Relaxed structures from a DFT study of CFCO adsorbed on Rh(211)

They can include metastable forms and reference structures, such as a clean host or a free molecule. Learned potentials proposed many of the starting structures, and made any amorphous part.

A slab (C2FORh72), relaxed in rev-vdW-DF2 with the first 36 atoms held:
76
Lattice="10.4379 0 0 -2.0876 10.227 0 0 0 25" pbc="T T F"
Rh 9.394 0.852 6
Rh 7.307 2.557 6
Rh 5.219 4.261 6
Rh 3.131 5.966 6
Rh 1.044 7.67 6
Rh -1.044 9.375 6
Rh 3.479 0 6.778
Rh 1.392 1.704 6.778
Rh -0.696 3.409 6.778
Rh 7.654 5.114 6.778
Rh 5.567 6.818 6.778
Rh 3.479 8.523 6.778
Rh 5.915 0.852 7.556
Rh 3.827 2.557 7.556
Rh 1.74 4.261 7.556
Rh -0.348 5.966 7.556
Rh 8.002 7.67 7.556
Rh 5.915 9.375 7.556
Rh 0 0 8.334
Rh 8.35 1.704 8.334
Rh 6.263 3.409 8.334
Rh 4.175 5.114 8.334
Rh 2.088 6.818 8.334
Rh 0 8.523 8.334
Rh 2.436 0.852 9.112
Rh 0.348 2.557 9.112
Rh 8.698 4.261 9.112
Rh 6.611 5.966 9.112
Rh 4.523 7.67 9.112
Rh 2.436 9.375 9.112
Rh 6.959 0 9.89
Rh 4.871 1.704 9.89
Rh 2.783 3.409 9.89
Rh 0.696 5.114 9.89
Rh -1.392 6.818 9.89
Rh 6.959 8.523 9.89
Rh 9.387 0.844 10.643
Rh 7.293 2.542 10.651
Rh 5.207 4.25 10.653
Rh 3.122 5.955 10.673
Rh 1.035 7.656 10.653
Rh -1.055 9.358 10.651
Rh 1.373 1.678 11.398
Rh 9.72 3.385 11.398
Rh 7.633 5.087 11.391
Rh 5.545 6.793 11.4
Rh 3.459 8.496 11.4
Rh 1.37 10.201 11.391
Rh 5.904 0.85 12.173
Rh 3.819 2.564 12.179
Rh 1.731 4.251 12.175
Rh -0.34 5.959 12.179
Rh 8.003 7.659 12.173
Rh 5.904 9.361 12.178
Rh 8.343 1.698 13.026
Rh 6.236 3.409 13.024
Rh 0.006 8.496 13.024
Rh 8.346 10.219 13.026
Rh 4.159 5.121 13.133
Rh 2.098 6.803 13.133
Rh 2.412 0.796 13.691
Rh 0.303 2.502 13.678
Rh 8.648 4.227 13.691
Rh 6.639 5.946 13.692
Rh 4.572 7.73 13.736
Rh 2.411 9.398 13.692
Rh 6.938 0.015 14.412
Rh 4.817 1.671 14.413
Rh 9.024 6.758 14.413
Rh 6.978 8.506 14.412
Rh 2.708 3.315 14.462
Rh 0.619 5.021 14.462
C 3.192 6.038 14.841
C 2.36 5.021 15.484
O 3.887 6.89 15.504
F 2.365 5.028 16.846

A slab (C2FORh72), relaxed in rev-vdW-DF2 with the first 36 atoms held:
76
Lattice="10.4379 0 0 -2.0876 10.227 0 0 0 25" pbc="T T F"
Rh 9.394 0.852 6
Rh 7.307 2.557 6
Rh 5.219 4.261 6
Rh 3.131 5.966 6
Rh 1.044 7.67 6
Rh -1.044 9.375 6
Rh 3.479 0 6.778
Rh 1.392 1.704 6.778
Rh -0.696 3.409 6.778
Rh 7.654 5.114 6.778
Rh 5.567 6.818 6.778
Rh 3.479 8.523 6.778
Rh 5.915 0.852 7.556
Rh 3.827 2.557 7.556
Rh 1.74 4.261 7.556
Rh -0.348 5.966 7.556
Rh 8.002 7.67 7.556
Rh 5.915 9.375 7.556
Rh 0 0 8.334
Rh 8.35 1.704 8.334
Rh 6.263 3.409 8.334
Rh 4.175 5.114 8.334
Rh 2.088 6.818 8.334
Rh 0 8.523 8.334
Rh 2.436 0.852 9.112
Rh 0.348 2.557 9.112
Rh 8.698 4.261 9.112
Rh 6.611 5.966 9.112
Rh 4.523 7.67 9.112
Rh 2.436 9.375 9.112
Rh 6.959 0 9.89
Rh 4.871 1.704 9.89
Rh 2.783 3.409 9.89
Rh 0.696 5.114 9.89
Rh -1.392 6.818 9.89
Rh 6.959 8.523 9.89
Rh 5.211 4.252 10.649
Rh -1.051 9.365 10.649
Rh 9.384 0.839 10.656
Rh 7.295 2.544 10.656
Rh 3.123 5.958 10.654
Rh 1.038 7.66 10.654
Rh 1.364 1.684 11.408
Rh 9.722 3.384 11.404
Rh 7.64 5.082 11.408
Rh 5.553 6.792 11.402
Rh 3.461 8.5 11.394
Rh 1.369 10.208 11.402
Rh 5.908 0.846 12.183
Rh 3.826 2.558 12.171
Rh 1.729 4.255 12.181
Rh -0.352 5.954 12.18
Rh 8.003 7.669 12.171
Rh 5.91 9.367 12.183
Rh 6.245 3.421 13.017
Rh 4.178 5.114 13.034
Rh 2.091 6.822 13.037
Rh 0 8.525 13.034
Rh -2.072 10.212 13.017
Rh 8.326 1.675 13.103
Rh 2.419 0.852 13.698
Rh 6.614 5.949 13.698
Rh 4.512 7.665 13.701
Rh 2.433 9.363 13.701
Rh 0.364 2.575 13.806
Rh 8.713 4.281 13.806
Rh 4.818 1.67 14.41
Rh 2.792 3.38 14.418
Rh 0.735 5.161 14.425
Rh 9.016 6.821 14.418
Rh 6.936 8.464 14.41
Rh 4.814 10.158 14.484
C 8.529 1.921 15.059
C 9.425 3.021 15.253
O 7.921 1.174 15.868
F 9.733 3.401 16.531

A slab (C2FORh72), relaxed in rev-vdW-DF2 with the first 36 atoms held:
76
Lattice="10.4379 0 0 -2.0876 10.227 0 0 0 25" pbc="T T F"
Rh 9.394 0.852 6
Rh 7.307 2.557 6
Rh 5.219 4.261 6
Rh 3.131 5.966 6
Rh 1.044 7.67 6
Rh -1.044 9.375 6
Rh 3.479 0 6.778
Rh 1.392 1.704 6.778
Rh -0.696 3.409 6.778
Rh 7.654 5.114 6.778
Rh 5.567 6.818 6.778
Rh 3.479 8.523 6.778
Rh 5.915 0.852 7.556
Rh 3.827 2.557 7.556
Rh 1.74 4.261 7.556
Rh -0.348 5.966 7.556
Rh 8.002 7.67 7.556
Rh 5.915 9.375 7.556
Rh 0 0 8.334
Rh 8.35 1.704 8.334
Rh 6.263 3.409 8.334
Rh 4.175 5.114 8.334
Rh 2.088 6.818 8.334
Rh 0 8.523 8.334
Rh 2.436 0.852 9.112
Rh 0.348 2.557 9.112
Rh 8.698 4.261 9.112
Rh 6.611 5.966 9.112
Rh 4.523 7.67 9.112
Rh 2.436 9.375 9.112
Rh 6.959 0 9.89
Rh 4.871 1.704 9.89
Rh 2.783 3.409 9.89
Rh 0.696 5.114 9.89
Rh -1.392 6.818 9.89
Rh 6.959 8.523 9.89
Rh 5.211 4.247 10.644
Rh 9.38 0.835 10.655
Rh 7.296 2.539 10.653
Rh 3.117 5.949 10.657
Rh 1.032 7.654 10.652
Rh -1.055 9.361 10.651
Rh 1.373 1.679 11.401
Rh 9.723 3.384 11.403
Rh 7.637 5.09 11.393
Rh 5.541 6.787 11.398
Rh 3.449 8.484 11.406
Rh 1.372 10.204 11.391
Rh 5.909 0.849 12.175
Rh 3.826 2.56 12.18
Rh 1.739 4.252 12.17
Rh -0.351 5.966 12.178
Rh 8.001 7.667 12.174
Rh 5.913 9.374 12.175
Rh 8.351 1.711 13.033
Rh 6.244 3.408 13.019
Rh 0 8.515 13.023
Rh -2.083 10.225 13.034
Rh 4.186 5.131 13.094
Rh 2.104 6.842 13.157
Rh 2.423 0.81 13.696
Rh 0.338 2.539 13.699
Rh 8.653 4.244 13.698
Rh 6.624 5.957 13.698
Rh 4.563 7.708 13.701
Rh 2.428 9.4 13.701
Rh 4.841 1.664 14.416
Rh 2.756 3.369 14.421
Rh 0.65 5.066 14.415
Rh 9.008 6.779 14.416
Rh 6.95 8.496 14.415
Rh 4.85 10.214 14.416
C 2.271 6.118 15.057
C 3.45 5.199 15.206
F 2.095 6.94 16.133
O 4.218 5.109 16.153

A slab (C2FORh72), relaxed in rev-vdW-DF2 with the first 36 atoms held:
76
Lattice="10.4379 0 0 -2.0876 10.227 0 0 0 25" pbc="T T F"
Rh 9.394 0.852 6
Rh 7.307 2.557 6
Rh 5.219 4.261 6
Rh 3.131 5.966 6
Rh 1.044 7.67 6
Rh -1.044 9.375 6
Rh 3.479 0 6.778
Rh 1.392 1.704 6.778
Rh -0.696 3.409 6.778
Rh 7.654 5.114 6.778
Rh 5.567 6.818 6.778
Rh 3.479 8.523 6.778
Rh 5.915 0.852 7.556
Rh 3.827 2.557 7.556
Rh 1.74 4.261 7.556
Rh -0.348 5.966 7.556
Rh 8.002 7.67 7.556
Rh 5.915 9.375 7.556
Rh 0 0 8.334
Rh 8.35 1.704 8.334
Rh 6.263 3.409 8.334
Rh 4.175 5.114 8.334
Rh 2.088 6.818 8.334
Rh 0 8.523 8.334
Rh 2.436 0.852 9.112
Rh 0.348 2.557 9.112
Rh 8.698 4.261 9.112
Rh 6.611 5.966 9.112
Rh 4.523 7.67 9.112
Rh 2.436 9.375 9.112
Rh 6.959 0 9.89
Rh 4.871 1.704 9.89
Rh 2.783 3.409 9.89
Rh 0.696 5.114 9.89
Rh -1.392 6.818 9.89
Rh 6.959 8.523 9.89
Rh 1.031 7.66 10.644
Rh 9.38 0.835 10.655
Rh 7.295 2.543 10.651
Rh 5.205 4.246 10.653
Rh 3.118 5.948 10.657
Rh -1.059 9.361 10.653
Rh 1.371 1.68 11.403
Rh 9.721 3.386 11.402
Rh 7.636 5.09 11.392
Rh 5.535 6.781 11.406
Rh 3.454 8.491 11.398
Rh 1.372 10.205 11.393
Rh 5.912 0.85 12.174
Rh 3.828 2.554 12.178
Rh 1.731 4.259 12.17
Rh -0.345 5.966 12.18
Rh 8.001 7.664 12.175
Rh 5.915 9.373 12.175
Rh 0.006 0.002 13.033
Rh 8.347 1.708 13.034
Rh 6.255 3.408 13.023
Rh 0.003 8.504 13.019
Rh 2.103 6.832 13.093
Rh 4.196 5.135 13.158
Rh 2.428 0.805 13.698
Rh 0.332 2.543 13.7
Rh 8.659 4.241 13.696
Rh 6.637 5.964 13.701
Rh 4.552 7.717 13.702
Rh 2.425 9.386 13.698
Rh 4.84 1.659 14.416
Rh 2.746 3.354 14.415
Rh 0.662 5.078 14.421
Rh 9.012 6.781 14.416
Rh 6.95 8.499 14.416
Rh 4.847 10.213 14.415
C 3.452 5.153 15.058
C 2.315 6.124 15.207
F 4.293 5.145 16.134
O 2.076 6.861 16.152

A slab (C2FORh72), relaxed in rev-vdW-DF2 with the first 36 atoms held:
76
Lattice="10.4379 0 0 -2.0876 10.227 0 0 0 25" pbc="T T F"
Rh 9.394 0.852 6
Rh 7.307 2.557 6
Rh 5.219 4.261 6
Rh 3.131 5.966 6
Rh 1.044 7.67 6
Rh -1.044 9.375 6
Rh 3.479 0 6.778
Rh 1.392 1.704 6.778
Rh -0.696 3.409 6.778
Rh 7.654 5.114 6.778
Rh 5.567 6.818 6.778
Rh 3.479 8.523 6.778
Rh 5.915 0.852 7.556
Rh 3.827 2.557 7.556
Rh 1.74 4.261 7.556
Rh -0.348 5.966 7.556
Rh 8.002 7.67 7.556
Rh 5.915 9.375 7.556
Rh 0 0 8.334
Rh 8.35 1.704 8.334
Rh 6.263 3.409 8.334
Rh 4.175 5.114 8.334
Rh 2.088 6.818 8.334
Rh 0 8.523 8.334
Rh 2.436 0.852 9.112
Rh 0.348 2.557 9.112
Rh 8.698 4.261 9.112
Rh 6.611 5.966 9.112
Rh 4.523 7.67 9.112
Rh 2.436 9.375 9.112
Rh 6.959 0 9.89
Rh 4.871 1.704 9.89
Rh 2.783 3.409 9.89
Rh 0.696 5.114 9.89
Rh -1.392 6.818 9.89
Rh 6.959 8.523 9.89
Rh 7.311 2.558 10.633
Rh 5.209 4.247 10.65
Rh 9.389 0.837 10.65
Rh 3.113 5.95 10.673
Rh 1.033 7.656 10.673
Rh -1.053 9.355 10.665
Rh 1.375 1.672 11.395
Rh 9.727 3.385 11.394
Rh 7.638 5.09 11.394
Rh 5.542 6.793 11.389
Rh 3.457 8.506 11.392
Rh 1.372 10.19 11.411
Rh 5.933 0.867 12.159
Rh 3.828 2.55 12.17
Rh 1.724 4.267 12.184
Rh -0.361 5.946 12.179
Rh 8.008 7.654 12.173
Rh 5.916 9.377 12.165
Rh 8.359 1.699 13.023
Rh 6.263 3.4 13.027
Rh 4.164 5.104 13.023
Rh -2.07 10.203 13.029
Rh 2.113 6.808 13.206
Rh -0.004 8.492 13.211
Rh 2.421 0.866 13.703
Rh 0.336 2.53 13.687
Rh 8.652 4.202 13.685
Rh 6.59 5.938 13.682
Rh 4.582 7.654 13.695
Rh 2.504 9.452 13.771
Rh 4.844 1.711 14.415
Rh 2.749 3.359 14.409
Rh 6.928 8.485 14.404
Rh 4.912 10.222 14.412
Rh 0.64 4.947 14.48
Rh 8.878 6.751 14.469
C 0.879 7.569 14.807
C 2.191 8.04 15.061
O 0.203 6.749 15.607
F 2.821 7.712 16.209
